Relaxed structures from a DFT study of cyclo[CCCH2CH2CH(O)CHCH2CH2] adsorbed on Ir(211)

They can include metastable forms and reference structures, such as a clean host or a free molecule. Learned potentials proposed many of the starting structures, and made any amorphous part.

A slab (C8H10Ir72O), relaxed in rev-vdW-DF2 with the first 36 atoms held:
91
Lattice="10.5678 0 0 -2.1136 10.3543 0 0 0 25" pbc="T T F"
Ir 9.511 0.863 6
Ir 7.397 2.589 6
Ir 5.284 4.314 6
Ir 3.17 6.04 6
Ir 1.057 7.766 6
Ir -1.057 9.492 6
Ir 3.523 0 6.788
Ir 1.409 1.726 6.788
Ir -0.705 3.451 6.788
Ir 7.75 5.177 6.788
Ir 5.636 6.903 6.788
Ir 3.523 8.629 6.788
Ir 5.988 0.863 7.575
Ir 3.875 2.589 7.575
Ir 1.761 4.314 7.575
Ir -0.352 6.04 7.575
Ir 8.102 7.766 7.575
Ir 5.988 9.492 7.575
Ir 0 0 8.363
Ir 8.454 1.726 8.363
Ir 6.341 3.451 8.363
Ir 4.227 5.177 8.363
Ir 2.114 6.903 8.363
Ir 0 8.629 8.363
Ir 2.466 0.863 9.151
Ir 0.352 2.589 9.151
Ir 8.806 4.314 9.151
Ir 6.693 6.04 9.151
Ir 4.579 7.766 9.151
Ir 2.466 9.492 9.151
Ir 7.045 0 9.938
Ir 4.932 1.726 9.938
Ir 2.818 3.451 9.938
Ir 0.705 5.177 9.938
Ir -1.409 6.903 9.938
Ir 7.045 8.629 9.938
Ir 9.493 0.841 10.714
Ir 7.384 2.565 10.713
Ir 5.253 4.296 10.725
Ir 3.156 6.018 10.71
Ir 1.043 7.75 10.709
Ir -1.075 9.476 10.719
Ir 3.509 8.606 11.447
Ir 1.391 1.71 11.462
Ir 9.858 3.431 11.458
Ir 7.722 5.141 11.457
Ir 5.599 6.854 11.477
Ir 1.388 10.341 11.453
Ir 5.986 0.887 12.279
Ir 3.879 2.587 12.303
Ir 1.78 4.315 12.263
Ir -0.329 6.04 12.252
Ir 8.111 7.768 12.25
Ir 5.992 9.499 12.254
Ir 0.008 0.013 13.145
Ir 6.317 3.458 13.1
Ir 2.128 6.937 13.09
Ir 0 8.61 13.127
Ir 8.455 1.747 13.15
Ir 4.21 5.205 13.368
Ir 2.455 0.805 13.761
Ir 0.31 2.571 13.769
Ir 8.794 4.299 13.775
Ir 6.736 6.032 13.784
Ir 4.576 7.798 13.778
Ir 2.467 9.499 13.773
Ir 0.683 5.184 14.525
Ir 9.122 6.826 14.496
Ir 7.011 8.564 14.498
Ir 4.923 10.277 14.494
Ir 4.891 1.643 14.575
Ir 2.742 3.279 14.665
C 3.676 5.087 15.36
C 2.29 5.153 15.731
H 5.741 4.918 15.85
C 4.794 5.101 16.388
O 5.125 1.981 16.46
H 2.449 1.592 16.714
C 2.767 2.646 16.706
H 4.876 6.129 16.79
H 0.752 3.141 17.241
C 1.846 5 17.179
C 4.189 2.702 17.262
H 0.854 5.461 17.318
C 1.763 3.489 17.501
C 4.727 4.104 17.567
H 2.533 5.55 17.843
H 5.752 3.985 17.953
H 4.18 2.163 18.237
H 4.135 4.51 18.401
H 1.893 3.32 18.588

A slab (C8H10Ir72O), relaxed in rev-vdW-DF2 with the first 36 atoms held:
91
Lattice="10.5678 0 0 -2.1136 10.3543 0 0 0 25" pbc="T T F"
Ir 9.511 0.863 6
Ir 7.397 2.589 6
Ir 5.284 4.314 6
Ir 3.17 6.04 6
Ir 1.057 7.766 6
Ir -1.057 9.492 6
Ir 3.523 0 6.788
Ir 1.409 1.726 6.788
Ir -0.705 3.451 6.788
Ir 7.75 5.177 6.788
Ir 5.636 6.903 6.788
Ir 3.523 8.629 6.788
Ir 5.988 0.863 7.575
Ir 3.875 2.589 7.575
Ir 1.761 4.314 7.575
Ir -0.352 6.04 7.575
Ir 8.102 7.766 7.575
Ir 5.988 9.492 7.575
Ir 0 0 8.363
Ir 8.454 1.726 8.363
Ir 6.341 3.451 8.363
Ir 4.227 5.177 8.363
Ir 2.114 6.903 8.363
Ir 0 8.629 8.363
Ir 2.466 0.863 9.151
Ir 0.352 2.589 9.151
Ir 8.806 4.314 9.151
Ir 6.693 6.04 9.151
Ir 4.579 7.766 9.151
Ir 2.466 9.492 9.151
Ir 7.045 0 9.938
Ir 4.932 1.726 9.938
Ir 2.818 3.451 9.938
Ir 0.705 5.177 9.938
Ir -1.409 6.903 9.938
Ir 7.045 8.629 9.938
Ir 9.497 0.847 10.72
Ir 7.384 2.571 10.721
Ir 5.269 4.302 10.713
Ir 3.155 6.025 10.719
Ir 1.039 7.743 10.723
Ir -1.082 9.476 10.723
Ir 3.503 8.614 11.45
Ir 1.387 1.714 11.474
Ir 9.861 3.427 11.475
Ir 7.736 5.156 11.454
Ir 5.615 6.885 11.456
Ir 1.376 10.331 11.463
Ir 3.869 2.589 12.227
Ir 5.986 0.876 12.254
Ir 1.766 4.327 12.267
Ir -0.34 6.045 12.314
Ir 8.122 7.768 12.282
Ir 5.996 9.495 12.259
Ir 8.443 1.734 13.149
Ir 6.321 3.457 13.137
Ir 4.226 5.18 13.14
Ir 2.122 6.913 13.129
Ir -0.019 8.623 13.141
Ir -0.001 0.018 13.15
Ir 2.459 0.843 13.772
Ir 8.74 4.312 13.751
Ir 6.663 6.043 13.771
Ir 4.545 7.768 13.776
Ir 2.454 9.486 13.779
Ir 0.299 2.562 13.9
Ir 4.87 1.659 14.494
Ir 6.947 8.587 14.496
Ir 4.864 10.291 14.5
Ir 2.849 3.37 14.555
Ir 0.661 5.168 14.619
Ir 9.083 6.847 14.572
C 0.292 3.412 15.81
C 1.648 3.711 16.088
H 8.759 3.485 16.177
H 0.895 7.312 16.194
C 0.809 6.248 16.466
O 8.983 6.664 16.502
H 2.939 6.21 16.672
C 9.696 3.479 16.766
C 2.068 5.833 17.23
C -0.502 6.09 17.232
H 9.66 2.544 17.357
C 2.204 4.305 17.36
H 3.262 4.027 17.481
C -0.873 4.68 17.747
H 1.665 3.904 18.233
H 8.681 4.758 18.171
H 2.087 6.318 18.226
H -0.415 6.716 18.15
H -0.208 4.467 18.598
